Relaxed structures from a DFT study of these cases:
- an O vacancy near the interface of amorphous Al2O3 on amorphous InGaZn4O7
- an O vacancy with 2 N in place of 2 O beside it near the interface of amorphous Al2O3 on amorphous InGaZn4O7

They can include metastable forms and reference structures, such as a clean host or a free molecule. Learned potentials proposed many of the starting structures, and made any amorphous part.

A periodic cell (Al52Ga11In11N2O152Zn44), relaxed in r2SCAN:
272
Lattice="11 0 0 0 11 0 0 0 25.5228" pbc="T T T"
Zn 3.585 4.43 0.046
Al 3.634 1.392 0.051
O 5.529 3.897 0.156
O 8.589 7.797 0.185
Zn 0.572 1.359 0.252
Al 10.722 4.605 0.35
Zn 2.246 7.025 0.395
Zn 5.096 8.671 0.395
Ga 6.652 0.538 0.521
Zn 10.539 7.944 0.46
O 7.011 9.767 0.592
In 7.598 5.84 0.668
O 3.212 8.884 0.786
O 2.992 5.634 1.429
O 6.016 7.222 1.425
Zn 8.627 2.32 1.458
O 3.951 1.897 1.712
O 10.423 1.568 1.853
O 6.873 1.384 2.136
O 7.765 4.007 2.059
O 10.873 4.494 2.136
O 0.871 7.625 2.095
In 7.748 8.469 2.129
In 5.706 3.218 2.275
Zn 4.467 6.543 2.384
Zn 1.364 5.721 2.598
O 8.693 6.608 2.562
Zn 2.363 8.931 2.64
Zn 10.725 10.907 2.845
O 9.532 9.375 2.966
O 1.665 10.702 2.989
Ga 3.034 0.964 3.052
Zn 0.325 2.798 3.176
O 4.852 4.893 3.317
Zn 10.472 7.69 3.549
O 3.772 7.916 3.624
O 6.927 9.589 3.65
In 8.929 4.832 3.658
O 2.147 2.441 3.812
O 4.38 10.998 3.832
Zn 6.281 0.64 3.869
O 5.496 2.538 4.367
O 1.938 5.456 4.462
Zn 5.261 8.936 4.456
Ga 8.614 10.01 4.613
O 10.172 3.359 4.701
In 3.422 3.841 4.659
O 10.248 0.161 4.818
Zn 5.707 5.741 4.849
O 0.88 8.354 4.88
O 9.952 6.281 5.047
Zn 2.577 7.308 5.078
O 7.54 5.023 5.283
O 7.637 0.43 5.367
Zn 0.914 10.275 5.356
O 6.305 7.38 5.575
Zn 4.238 0.475 5.718
In 0.359 4.802 5.766
O 8.887 8.607 5.775
Zn 9.396 1.571 5.935
Ga 8.074 6.852 5.936
O 4.62 4.643 6.105
O 2.39 0.217 6.212
In 6.427 3.223 6.188
O 5.049 9.744 6.209
In 10.689 7.876 6.639
O 1.777 3.576 6.711
O 3.215 7.729 6.84
Zn 6.619 10.788 6.925
O 5.354 1.445 7.018
Zn 1.49 1.642 7.055
O 8.16 2.454 7.154
Zn 5.319 8.15 7.269
O 0.684 9.495 7.435
Zn 2.75 9.575 7.449
O 0.537 6.107 7.485
O 10.665 1.482 7.613
O 8.736 6.871 7.736
Zn 4.658 5.086 7.994
O 6.239 4.03 8.21
Zn 2.338 6.738 8.21
O 6.736 9.573 8.427
Zn 4.181 1.185 8.548
O 5.553 6.735 8.529
Zn 9.648 2.833 8.577
Ga 1.919 3.82 8.581
Zn 10.972 10.824 8.659
Zn 6.938 2.327 8.813
O 2.506 2.089 8.868
Zn 7.287 5.572 8.908
O 3.816 10.281 8.924
Zn 10.242 5.636 9.016
O 3.098 5.096 9.141
In 8.32 8.449 9.193
O 8.78 4.415 9.412
O 0.411 3.985 9.593
O 9.466 10.088 9.708
O 2.295 7.683 9.824
O 5.58 1.428 9.909
Zn 5.634 10.242 10.003
O 8.511 1.975 10.06
O 1.132 10.939 10.217
O 10.321 7.054 10.337
O 7.475 7.008 10.418
Zn 5.484 7.231 10.389
In 2.81 9.575 10.695
Ga 8.552 0.323 10.857
In 2.078 1.662 10.95
Ga 0.985 7.295 11.023
Ga 8.352 3.531 11.182
Zn 3.392 5.082 11.21
O 4.761 8.82 11.233
O 6.538 3.863 11.344
O 7.013 10.534 11.337
Ga 5.311 2.467 11.405
O 3.591 3.172 11.473
Zn 10.809 9.9 11.49
Zn 0.291 4.326 11.591
Zn 8.883 6.813 11.825
O 3.403 0.283 11.851
O 4.85 6.109 11.948
O 9.467 4.769 12.03
O 1.253 8.808 12.01
O 9.833 0.365 12.142
O 1.585 5.811 12.13
O 0.76 2.57 12.286
O 9.085 8.742 12.43
Zn 6.306 5.191 12.821
O 8.374 2.341 12.89
Zn 4.68 7.821 12.941
Zn 7.366 9.533 12.877
O 5.547 1.631 13.103
Ga 10.147 1.816 13.249
Al 4.133 0.504 13.399
O 7.864 6.312 13.494
Al 1.64 6.563 13.806
O 2.996 7.667 13.887
Zn 8.916 4.612 13.999
O 6.263 8.374 14.11
Zn 9.907 8.904 14.086
Zn 1.51 2.311 14.156
O 0.177 7.51 14.157
O 0.292 0.771 14.324
Ga 7.069 2.136 14.279
O 6.988 4.054 14.33
O 3.201 1.555 14.398
O 10.455 3.399 14.371
O 4.294 10.011 14.393
Zn 4.277 3.101 14.455
O 7.207 10.729 14.669
Al 7.426 7.244 14.917
Al 3.034 8.926 15.081
Al 5.851 9.733 15.335
N 4.382 4.746 15.351
N 1.325 5.597 15.381
O 5.708 2.363 15.729
Al 10.907 6.787 15.732
O 8.911 7.941 15.651
O 8.321 1.823 15.81
Al 0.079 4.151 15.82
Al 0.468 10.997 15.842
Al 6.174 4.542 15.87
O 9.689 5.531 15.931
O 1.689 9.714 15.89
O 9.831 10.213 15.944
Al 8.297 0.113 15.989
O 1.715 3.156 16.063
Al 2.743 4.655 16.061
O 6.562 6.304 16.102
O 3.42 8.043 16.582
O 6.611 8.796 16.715
O 5.248 10.815 16.713
Al 9.622 8.781 17.047
Al 5.008 1.514 17.075
O 7.511 4.061 17.075
O 0.176 7.936 17.098
O 0.548 0.916 17.259
O 10.341 3.72 17.338
Al 1.719 2.114 17.505
Al 7.845 2.365 17.475
Al 8.938 5.027 17.542
Al 1.865 8.697 17.535
O 7.75 0.037 17.711
Al 3.606 6.653 17.699
Al 6.582 7.266 17.7
O 3.375 1.488 17.808
O 3.015 4.97 17.801
Al 6.197 10.072 18.046
O 6.181 2.227 18.273
O 8.046 6.482 18.308
O 5.165 6.438 18.447
O 9.08 1.943 18.735
O 2.379 7.383 18.663
O 9.483 9.467 18.666
O 2.129 10.04 18.689
O 1.362 3.043 18.937
Al 10.429 3.184 19.047
Al 3.339 0.259 19.14
O 6.08 8.673 19.11
Al 9.059 0.221 19.195
O 5.098 0.009 19.337
O 9.308 4.576 19.303
Al 2.59 4.326 19.449
Al 5.795 3.148 19.706
O 4.018 3.245 20.006
O 6.551 4.726 20.057
O 1.173 5.365 20.076
Al 8.242 5.655 20.121
Al 9.967 8.591 20.107
O 10.686 0.263 20.244
Al 5.275 5.934 20.158
O 0.682 8.44 20.244
Al 1.978 7.076 20.355
Al 1.188 10.162 20.357
O 9.139 7.159 20.453
O 7.815 10.98 20.51
O 3.605 5.656 20.588
Al 5.1 8.665 20.6
O 2.489 0.387 20.704
Al 6.118 0.394 20.846
O 10.691 2.982 20.877
O 3.348 8.405 20.986
O 5.888 2.111 21.116
O 5.891 7.169 21.249
Al 0.649 4.351 21.402
Al 10.81 1.418 21.677
O 9.506 9.278 21.676
O 5.405 9.997 21.683
Al 4.22 2.715 21.794
O 2.3 3.777 22.015
O 8.457 5.575 22.033
O 1.88 6.683 22.144
Al 9.009 7.324 22.214
Al 8.419 10.585 22.226
O 0.943 10.159 22.343
Al 2.389 0.345 22.526
O 9.284 1.203 22.538
Al 3.321 5.388 22.512
O 3.986 1.188 22.692
O 4.766 4.15 22.767
Al 3.011 8.119 22.764
O 1.139 1.665 22.908
O 10.862 4.785 22.946
O 6.871 0.401 22.987
Al 5.995 7.257 23.139
O 7.649 7.96 23.066
O 4.233 6.87 23.178
O 10.468 7.528 23.231
Al 9.016 4.594 23.34
O 7.587 3.42 23.396
Al 10.618 9.361 23.364
Al 5.101 10.617 23.385
O 3.277 9.897 23.472
Al 7.942 1.712 23.581
Al 0.852 6.395 23.655
Al 1.682 3.292 23.771
O 8.968 10.015 23.907
Al 6.063 4.242 23.996
O 2.304 5.117 24.071
O 5.761 8.917 24.111
O 6.548 5.904 24.236
O 1.964 7.908 24.228
Al 7.726 8.943 24.581
O 3.078 2.774 24.729
Al 2.132 9.619 25.01
O 5.066 0.47 25.068
O 0.445 3.181 25.12
O 9.117 4.761 25.119
O 0.309 9.57 25.075
O 8.033 1.515 25.301
O 0.362 6.181 25.413
O 2.191 0.365 25.506

A periodic cell (Al52Ga11In11N2O152Zn44), relaxed in r2SCAN:
272
Lattice="11 0 0 0 11 0 0 0 25.5228" pbc="T T T"
Al 3.634 1.345 0.033
Zn 3.512 4.375 0.06
O 5.493 3.938 0.201
O 8.557 7.739 0.164
Zn 0.566 1.331 0.253
Al 10.691 4.566 0.33
Zn 2.215 7.019 0.436
Zn 5.086 8.628 0.376
Ga 6.655 0.495 0.517
Zn 10.507 7.919 0.451
O 7.019 9.726 0.568
In 7.558 5.814 0.712
O 3.203 8.855 0.789
Zn 8.603 2.325 1.43
O 2.962 5.602 1.439
O 5.992 7.197 1.436
O 3.925 1.9 1.686
O 10.409 1.571 1.848
O 6.855 1.378 2.114
O 7.741 3.991 2.105
O 10.851 4.469 2.126
O 0.854 7.624 2.111
In 7.737 8.463 2.126
In 5.677 3.213 2.298
Zn 4.43 6.531 2.397
Zn 1.323 5.709 2.605
O 8.674 6.609 2.58
Zn 2.35 8.934 2.647
Zn 10.713 10.912 2.842
Ga 3.021 0.982 3.045
O 9.518 9.382 2.966
O 1.656 10.713 2.982
Zn 0.313 2.802 3.188
O 4.841 4.901 3.348
Zn 10.47 7.711 3.581
O 3.757 7.919 3.639
In 8.924 4.841 3.683
O 6.914 9.587 3.653
O 4.378 0.007 3.804
Zn 6.287 0.636 3.846
O 2.15 2.466 3.811
O 5.48 2.529 4.382
O 1.919 5.489 4.473
Zn 5.228 8.972 4.463
Ga 8.609 10.027 4.611
O 10.187 3.388 4.731
In 3.393 3.88 4.701
O 10.249 0.178 4.818
Zn 5.709 5.783 4.856
O 0.878 8.383 4.9
O 9.935 6.307 5.077
Zn 2.571 7.332 5.118
O 7.535 5.051 5.306
O 7.631 0.452 5.354
Zn 0.939 10.313 5.35
O 6.312 7.416 5.605
Zn 4.258 0.581 5.671
In 0.357 4.858 5.807
O 8.896 8.641 5.783
Zn 9.417 1.599 5.926
Ga 8.084 6.889 5.974
O 4.638 4.675 6.119
O 2.411 0.292 6.168
In 6.432 3.262 6.188
O 4.973 9.791 6.215
O 1.814 3.643 6.719
In 10.687 7.955 6.684
O 3.245 7.742 6.877
Zn 6.585 10.835 6.899
O 5.351 1.498 7.018
Zn 1.532 1.707 7.045
O 8.184 2.476 7.153
Zn 5.357 8.193 7.287
O 0.773 9.542 7.432
Zn 2.876 9.647 7.382
O 0.553 6.196 7.507
O 10.7 1.535 7.603
O 8.726 6.955 7.789
Zn 4.715 5.171 7.997
O 6.284 4.082 8.217
Zn 2.331 6.854 8.296
O 6.687 9.613 8.382
Zn 4.21 1.234 8.58
Zn 9.71 2.881 8.568
Ga 2.004 3.864 8.604
O 5.638 6.795 8.581
Zn 0.084 10.887 8.628
Zn 6.999 2.37 8.779
O 2.509 2.104 8.867
Zn 7.346 5.625 8.915
O 3.795 10.345 8.959
O 3.145 5.188 9.116
Zn 10.322 5.726 9.077
In 8.205 8.525 9.28
O 8.862 4.462 9.373
O 0.492 4.061 9.604
O 9.516 10.123 9.603
O 5.706 1.409 9.877
O 2.396 7.691 9.982
Zn 5.615 10.267 10.043
O 8.56 2.041 10.122
O 1.103 0.003 10.287
O 10.476 7.069 10.445
O 7.549 7.001 10.521
Zn 5.53 7.27 10.45
Ga 8.499 0.318 10.707
In 2.813 9.657 10.758
In 2.114 1.739 11.021
Ga 8.429 3.687 11.137
O 3.675 3.25 11.214
Zn 3.499 5.168 11.195
Ga 1.123 7.235 11.198
O 4.752 8.867 11.228
O 7.229 10.128 11.16
Ga 5.388 2.566 11.306
O 6.623 3.974 11.3
Zn 10.71 9.896 11.306
Zn 0.394 4.408 11.596
O 3.396 0.359 11.905
Zn 8.983 6.89 11.934
O 9.559 4.898 11.981
O 4.935 6.165 12.02
O 1.167 8.858 12.052
O 9.597 0.268 12.182
O 0.562 2.566 12.197
O 1.76 5.752 12.287
O 9.331 8.658 12.692
O 5.742 1.557 12.814
Zn 6.46 5.284 12.826
Zn 4.777 7.937 12.969
Zn 7.7 9.663 13.014
Ga 10.058 1.767 13.069
O 8.488 2.743 13.128
Al 4.192 0.831 13.436
Zn 10.958 8.803 13.687
O 7.991 6.2 13.796
O 3.119 2.194 13.86
O 3.062 7.713 13.856
Zn 9.291 4.73 13.964
Al 1.927 6.367 14.101
O 6.358 8.432 14.087
Ga 6.94 2.183 14.23
Zn 1.331 2.652 14.23
O 6.305 4.037 14.326
O 4.262 10.242 14.316
O 0.298 7.067 14.377
O 10.925 1.304 14.579
O 10.98 4.121 14.563
O 7.173 10.789 14.628
Zn 4.278 3.436 14.678
O 1.273 9.893 14.694
Al 2.88 9.186 14.834
Al 7.438 7.355 15.103
O 5.383 1.84 15.289
Al 5.768 9.805 15.294
Al 0.22 10.943 15.593
O 9.614 10.142 15.825
O 8.147 1.882 15.86
N 1.948 5.775 15.91
Al 8.174 0.152 16.031
Al 6.192 4.707 16.008
O 6.293 6.437 16.07
Al 0.463 6.88 16.132
Al 0.474 4.355 16.243
O 8.855 7.466 16.278
O 1.683 2.947 16.373
N 4.438 4.345 16.369
O 3.222 8.71 16.442
O 6.577 8.802 16.64
O 7.85 4.406 16.705
O 5.296 10.818 16.758
Al 5.287 1.535 16.993
O 10.487 5.685 16.958
O 0.42 8.393 17.031
Al 9.691 8.841 17.033
O 0.543 0.404 17.204
Al 3.212 3.307 17.177
O 10.348 3.173 17.285
Al 8.327 2.794 17.385
Al 3.276 5.903 17.357
Al 8.796 5.723 17.504
Al 0.72 2.031 17.571
Al 6.19 7.34 17.697
O 3.663 1.702 17.805
Al 2.102 8.699 17.753
O 7.78 10.922 17.769
O 6.414 2.498 18.046
Al 6.202 10.072 18.046
O 2.795 4.488 18.344
O 4.848 6.324 18.321
O 7.595 6.578 18.526
O 2.393 7.122 18.488
O 9.522 9.424 18.692
O 2.352 10.108 18.775
O 9.042 1.929 18.869
O 5.76 8.666 18.996
O 9.097 4.637 19.076
Al 9.034 0.162 19.188
Al 3.456 0.467 19.16
O 1.065 2.722 19.171
Al 10.242 3.279 19.246
O 5.237 0.182 19.343
Al 5.833 3.037 19.633
Al 2.424 4.01 19.97
O 6.405 4.66 20.046
Al 5.105 5.86 20.011
O 0.967 5.312 20.095
Al 8.054 5.665 20.109
O 0.777 8.436 20.097
Al 10.051 8.523 20.076
O 4.029 2.972 20.202
Al 1.967 6.94 20.246
O 10.733 0.273 20.273
Al 1.277 10.177 20.344
O 9.258 7.045 20.405
O 7.86 10.828 20.533
Al 4.987 8.586 20.569
O 2.556 0.426 20.739
O 3.515 5.514 20.677
Al 6.2 0.304 20.888
O 3.276 8.299 20.946
O 6.127 2.065 21.103
O 10.392 3.132 21.061
O 5.814 7.083 21.137
Al 0.383 4.522 21.515
Al 10.773 1.477 21.647
O 5.369 9.913 21.641
O 9.586 9.195 21.656
Al 4.55 2.55 21.874
O 2.041 3.835 21.917
O 8.361 5.561 21.991
O 1.793 6.642 22.127
Al 9.027 7.305 22.16
Al 8.474 10.494 22.221
O 1.031 10.044 22.338
Al 2.423 0.308 22.522
O 9.285 1.134 22.544
Al 3.265 5.345 22.515
O 4.088 1.091 22.731
Al 2.935 8.061 22.724
O 4.713 4.054 22.826
O 1.143 1.62 22.862
O 6.873 0.312 22.956
Al 5.975 7.2 23.049
O 7.623 7.953 22.957
O 10.697 4.891 23.073
O 4.201 6.827 23.145
O 10.429 7.502 23.271
O 7.517 3.376 23.42
Al 8.861 4.638 23.383
Al 10.653 9.313 23.352
Al 5.106 10.517 23.379
O 3.295 9.829 23.474
Al 7.927 1.661 23.551
Al 1.666 3.227 23.728
Al 0.809 6.379 23.689
O 8.984 9.937 23.892
Al 6.017 4.226 24.04
O 2.259 5.04 24.047
O 5.77 8.844 24.099
O 6.576 5.875 24.182
O 1.951 7.849 24.236
Al 7.713 8.875 24.538
O 3.072 2.719 24.688
Al 2.135 9.577 24.996
O 5.065 0.401 25.08
O 0.426 3.143 25.084
O 0.314 9.534 25.075
O 9.046 4.711 25.173
O 8.024 1.474 25.278
O 2.183 0.331 25.476
O 0.347 6.152 25.45

A periodic cell (Al52Ga11In11N2O152Zn44), relaxed in r2SCAN:
272
Lattice="11 0 0 0 11 0 0 0 25.5228" pbc="T T T"
O 2.164 0.351 0.044
Al 3.611 1.376 0.093
Zn 3.556 4.408 0.098
O 5.509 3.915 0.195
O 8.571 7.8 0.195
Zn 0.556 1.368 0.291
Al 10.681 4.605 0.372
Zn 2.242 7.006 0.41
Zn 5.067 8.674 0.411
Ga 6.632 0.533 0.527
Zn 10.51 7.94 0.521
O 6.997 9.766 0.616
In 7.532 5.827 0.692
O 3.176 8.873 0.805
O 5.954 7.24 1.43
Zn 8.607 2.322 1.473
O 2.964 5.628 1.473
O 3.941 1.916 1.737
O 10.409 1.591 1.886
O 6.84 1.392 2.138
O 7.722 3.954 2.109
O 0.833 7.661 2.146
O 10.827 4.517 2.153
In 7.738 8.459 2.155
In 5.659 3.211 2.338
Zn 4.447 6.536 2.425
O 8.522 6.549 2.508
Zn 1.309 5.753 2.612
Zn 2.368 8.947 2.654
Zn 10.713 10.93 2.856
O 9.538 9.372 3.012
Ga 3.039 1.004 3.114
O 1.667 10.719 3.077
Zn 0.312 2.852 3.216
O 4.859 4.901 3.385
In 8.896 4.855 3.659
Zn 10.57 7.808 3.72
O 3.761 7.931 3.656
O 6.958 9.565 3.708
O 4.431 10.973 3.741
Zn 6.344 0.555 3.806
O 2.156 2.536 3.768
Zn 5.194 9.04 4.447
O 5.365 2.482 4.497
O 1.89 5.557 4.479
O 10.2 3.462 4.747
In 3.347 3.946 4.738
Ga 8.674 10.057 4.66
O 10.287 0.232 4.817
Zn 5.715 5.855 4.891
O 9.854 6.363 4.976
O 0.895 8.431 5.02
Zn 2.562 7.377 5.146
O 7.645 0.476 5.344
O 7.514 5.062 5.289
Zn 1.099 10.43 5.259
Zn 4.434 0.825 5.591
O 6.395 7.473 5.62
In 0.3 5.025 5.814
Zn 9.447 1.696 5.872
Ga 8.187 6.951 5.946
O 8.981 8.739 5.91
O 2.571 0.594 5.977
O 4.62 4.745 6.135
In 6.458 3.349 6.182
O 4.948 9.875 6.202
O 1.761 3.778 6.698
Zn 1.522 1.805 6.939
O 3.353 7.73 6.863
Zn 6.616 10.844 6.879
In 10.745 8.316 6.999
O 8.211 2.567 7.085
O 5.48 1.524 7.17
Zn 3.094 9.755 7.212
Zn 5.401 8.201 7.261
O 1.105 9.835 7.253
O 0.504 6.383 7.526
O 10.713 1.591 7.551
O 8.674 6.924 7.781
Zn 4.652 5.162 8.038
O 6.227 4.085 8.232
Zn 2.39 6.873 8.249
O 6.677 9.641 8.367
Zn 9.631 2.899 8.524
Zn 0.16 10.977 8.519
Zn 4.148 1.214 8.59
Ga 1.917 3.91 8.581
O 5.602 6.806 8.604
Zn 6.78 2.267 8.686
Zn 7.291 5.721 8.71
O 2.518 2.187 8.842
O 3.906 10.31 8.909
Zn 10.251 5.825 9.004
O 10.101 9.352 9.098
O 3.086 5.185 9.174
In 8.213 8.627 9.235
O 8.767 4.599 9.293
O 0.332 4.031 9.465
O 8.279 2.08 9.934
O 2.229 7.737 9.896
O 5.555 1.359 10.02
Zn 5.673 10.294 10.055
O 1.262 10.992 10.08
O 7.598 7.167 10.546
Zn 5.604 7.286 10.477
In 2.835 9.63 10.622
Ga 8.218 3.75 10.822
O 10.472 6.508 10.838
In 2.042 1.723 10.95
Zn 10.702 10.05 11.054
O 7.36 10.287 11.145
Ga 1.074 7.281 11.212
Ga 8.315 0.815 11.291
Zn 3.467 5.103 11.262
O 4.784 8.889 11.253
O 6.498 3.859 11.402
O 10.12 0.844 11.451
Ga 5.278 2.458 11.46
O 3.608 3.195 11.468
Zn 0.241 4.478 11.46
O 3.3 0.285 11.893
O 1.152 8.964 11.946
O 4.937 6.158 11.987
Zn 8.991 7.209 11.982
O 9.467 3.933 12.105
O 1.756 5.752 12.18
O 0.919 2.785 12.309
O 9.413 9.08 12.539
Zn 6.363 5.203 12.847
O 8.232 1.656 12.993
Ga 10.143 2.072 12.968
Zn 4.713 7.875 12.969
Zn 7.626 9.658 13.003
O 5.464 1.561 13.129
Al 4.04 0.459 13.435
O 8.033 6.288 13.456
Zn 0.07 9.157 13.585
Al 1.685 6.388 13.877
O 0.101 7.232 13.924
O 2.983 7.587 13.869
Zn 8.924 4.579 14.001
O 0.075 0.822 14.078
O 6.399 8.378 14.067
Zn 1.444 2.276 14.151
O 7.014 3.966 14.291
Ga 6.989 2.005 14.35
O 10.405 3.392 14.425
O 4.261 9.921 14.387
O 3.135 1.499 14.472
Zn 4.193 3.069 14.489
O 7.128 10.743 14.717
Al 7.564 7.246 14.898
Al 2.898 8.898 15.003
O 1.357 9.695 15.079
Al 5.819 9.676 15.326
N 4.351 4.747 15.355
N 1.285 5.624 15.503
Al 0.322 0.042 15.596
Al 10.737 6.863 15.624
O 5.637 2.378 15.746
O 9.018 7.876 15.728
Al 6.171 4.502 15.831
O 8.222 1.815 15.897
Al 0.04 4.171 15.859
O 1.678 3.146 16.046
O 9.659 5.497 15.961
O 6.618 6.27 16.012
O 9.752 10.319 16.03
Al 8.219 0.111 16.053
Al 2.703 4.621 16.082
O 3.168 8.126 16.6
O 6.535 8.736 16.707
O 5.218 10.787 16.708
O 0.236 8.022 17.027
Al 9.68 8.869 17.017
O 0.715 0.779 17.058
Al 5.003 1.484 17.103
O 7.463 4.062 17.091
O 10.293 3.674 17.358
Al 1.725 2.063 17.45
Al 7.833 2.392 17.533
Al 8.904 5.007 17.561
Al 3.567 6.607 17.625
Al 6.574 7.194 17.642
O 3.377 1.481 17.833
O 3.004 4.91 17.813
Al 1.786 8.553 17.775
O 7.686 10.952 17.773
Al 6.135 10.016 18.053
O 6.167 2.211 18.302
O 7.987 6.427 18.349
O 5.132 6.397 18.367
O 9.076 1.88 18.748
O 2.432 7.264 18.741
O 9.485 9.428 18.683
O 2.107 10.016 18.694
O 1.326 2.966 18.902
Al 10.408 3.148 19.064
O 5.992 8.633 19.121
Al 3.311 0.249 19.154
Al 9.006 0.16 19.211
O 9.253 4.518 19.324
O 5.064 10.991 19.345
Al 2.548 4.26 19.442
Al 5.746 3.129 19.73
O 3.969 3.209 20.037
O 6.493 4.711 20.065
O 1.155 5.3 20.096
Al 8.2 5.621 20.137
Al 5.235 5.942 20.12
Al 9.956 8.54 20.111
O 0.686 8.392 20.181
O 10.668 0.232 20.26
Al 2.005 6.989 20.418
Al 1.159 10.128 20.396
O 9.147 7.102 20.466
O 7.78 10.939 20.538
O 3.582 5.638 20.616
Al 5.056 8.65 20.626
O 2.463 0.353 20.72
Al 6.085 0.37 20.851
O 10.685 2.954 20.89
O 3.306 8.381 21.026
O 5.854 2.087 21.135
O 5.85 7.149 21.252
Al 0.626 4.321 21.443
Al 10.783 1.392 21.69
O 9.493 9.241 21.675
O 5.36 9.988 21.7
Al 4.189 2.693 21.827
O 2.273 3.749 22.061
O 8.408 5.553 22.053
O 1.849 6.642 22.183
Al 8.982 7.299 22.225
Al 8.396 10.55 22.24
O 0.932 10.099 22.346
Al 2.366 0.316 22.543
O 9.254 1.179 22.542
Al 3.307 5.361 22.553
O 3.954 1.167 22.715
O 4.737 4.124 22.801
Al 2.982 8.104 22.802
O 1.109 1.623 22.933
O 6.847 0.375 23.015
O 10.822 4.768 22.972
Al 5.97 7.242 23.148
O 7.62 7.957 23.064
O 4.207 6.856 23.205
O 10.439 7.5 23.245
O 7.553 3.396 23.421
Al 8.97 4.584 23.368
Al 10.596 9.327 23.387
Al 5.079 10.606 23.408
O 3.246 9.885 23.508
Al 7.921 1.688 23.595
Al 0.818 6.373 23.691
Al 1.661 3.268 23.808
O 8.952 9.993 23.91
Al 6.035 4.228 24.026
O 2.279 5.098 24.112
O 5.739 8.908 24.128
O 6.529 5.891 24.241
O 1.931 7.893 24.252
Al 7.704 8.931 24.598
O 3.054 2.753 24.763
Al 2.098 9.611 25.041
O 5.038 0.459 25.091
O 0.415 3.178 25.144
O 9.076 4.752 25.144
O 0.282 9.558 25.092
O 8.026 1.497 25.317
O 0.337 6.179 25.45
